Relaxed structures from a DFT study of the reaction O-H* + SiH4 → O-SiH3* + H2 (first ligand exchange) on hydroxylated α-Al2O3(0001), with 15.3 bridging OH per nm²

They can include metastable forms and reference structures, such as a clean host or a free molecule. Learned potentials proposed many of the starting structures, and made any amorphous part.

A slab (Al49H23O84Si), relaxed in r2SCAN+rVV10 with the first 35 atoms held:
157
Lattice="12.5758 0 0 -6.2879 10.891 0 0 0 25" pbc="T T F"
Al 0.001 0 6
Al 8.085 1.556 6
Al 3.594 3.112 6
Al -0.897 4.668 6
Al 7.187 6.224 6
Al 2.696 7.78 6
Al -1.796 9.335 6
O 11.002 0.59 6.137
O 1.299 1.069 6.137
O 3.871 1.453 6.137
O 6.511 2.146 6.137
O 9.383 2.625 6.137
O -0.621 3.009 6.137
O 2.019 3.702 6.137
O 4.892 4.181 6.137
O 7.464 4.565 6.137
O -2.472 5.258 6.137
O 0.401 5.737 6.137
O 2.972 6.121 6.137
O 5.612 6.814 6.137
O -4.091 7.293 6.137
O -1.519 7.677 6.137
O 1.121 8.369 6.137
O 3.994 8.848 6.137
O 6.565 9.233 6.137
O -3.37 9.925 6.137
O -0.498 10.404 6.137
O 2.074 10.789 6.137
Al 5.391 1.038 7.002
Al 0.899 2.594 7.002
Al 8.984 4.149 7.002
Al 4.492 5.705 7.002
Al 0.001 7.261 7.002
Al -4.491 8.817 7.002
Al 3.594 10.373 7.002
Al 2.694 0.517 7.283
Al 10.781 2.074 7.281
Al 6.291 3.629 7.281
Al 1.796 5.186 7.277
Al -2.694 6.744 7.281
Al 5.393 8.299 7.283
Al 0.898 9.856 7.279
O 4.275 0.066 8.275
O 6.789 0.557 8.276
O 9.598 0.932 8.279
O -0.219 1.622 8.274
O 2.296 2.121 8.28
O 5.111 2.494 8.281
O 7.872 3.175 8.284
O 10.383 3.667 8.28
O 0.614 4.046 8.278
O 3.386 4.735 8.278
O 5.892 5.221 8.287
O 8.702 5.596 8.283
O -1.12 6.291 8.272
O 1.403 6.784 8.277
O 4.211 7.154 8.281
O 6.97 7.839 8.282
O -3.095 8.338 8.279
O -0.289 8.715 8.278
O 2.48 9.402 8.278
O 4.993 9.893 8.28
O -4.777 10.263 8.273
Al 0.005 0.001 9.149
Al 3.601 3.113 9.15
Al -0.905 4.667 9.149
Al 2.698 7.785 9.145
Al 8.088 1.55 9.152
Al 7.196 6.221 9.154
Al -1.81 9.342 9.158
Al 5.385 1.031 9.611
Al 0.907 2.584 9.611
Al 8.988 4.141 9.62
Al 4.502 5.695 9.607
Al -0.018 7.289 9.594
Al -4.488 8.818 9.623
Al 3.593 10.372 9.613
O 1.088 0.943 10.44
O 3.859 1.665 10.437
O 2.229 3.649 10.446
O 0.186 5.645 10.421
O 8.364 0.116 10.469
O 11.179 0.468 10.471
O 6.707 2.026 10.459
O 9.214 2.516 10.48
O -0.598 3.225 10.472
O 4.69 4.074 10.509
O 7.46 4.778 10.474
O -2.279 5.122 10.48
O 2.988 6.335 10.468
O 5.798 6.688 10.477
O 8.304 7.173 10.469
O -1.526 7.9 10.462
O 1.31 8.262 10.453
O 3.81 8.735 10.466
O 6.559 9.435 10.469
O -3.201 9.82 10.478
O -0.687 10.299 10.464
Al 1.74 5.241 11.255
Al 10.814 2.063 11.405
Al 6.292 3.608 11.376
Al -2.677 6.716 11.391
Al 5.396 8.276 11.396
Al 0.89 9.851 11.385
Al 2.646 0.566 11.475
Al 8.084 1.575 11.723
Al 3.546 3.001 11.722
Al -0.856 4.658 11.746
Al 7.176 6.236 11.725
Al 2.691 7.811 11.724
Al -1.847 9.362 11.72
Al 6.254 10.864 11.714
O 2.333 2.059 12.549
O 5.133 2.641 12.528
O 1.549 6.655 12.497
O 6.95 0.45 12.622
O 9.619 1.106 12.583
O -0.401 1.483 12.646
O 7.66 3.1 12.627
H 1.171 3.38 12.578
O -1.956 3.534 12.65
O 0.776 4.29 12.567
O 5.999 5.113 12.612
O 8.706 5.734 12.577
O -1.289 6.19 12.613
H -0.573 6.847 12.62
O 4.214 7.315 12.585
O 6.77 7.746 12.635
O -2.943 8.193 12.603
O -0.291 8.885 12.569
O 2.267 9.318 12.633
O 5.126 9.744 12.609
O -4.794 10.435 12.613
O -2.24 10.867 12.63
H 4.791 0.595 12.66
H 0.496 1.877 12.702
H 8.399 3.731 12.659
H 4.312 5.097 12.699
H 7.516 8.369 12.68
H 3.019 9.934 12.662
O 3.413 4.64 12.829
H 7.368 0.146 13.432
H 5.397 2.494 13.433
H 6.357 4.796 13.446
H 1.551 6.43 13.426
H 5.538 9.497 13.44
H -4.629 10.881 13.449
H 9.778 1.378 13.486
H -1.525 3.238 13.456
H 8.875 6.001 13.48
H 4.355 7.646 13.472
H -2.572 7.948 13.453
H -0.158 9.192 13.466
Si 3.058 4.507 14.476
H 2.242 3.335 14.798
H 2.411 5.763 14.932
H 4.382 4.431 15.147
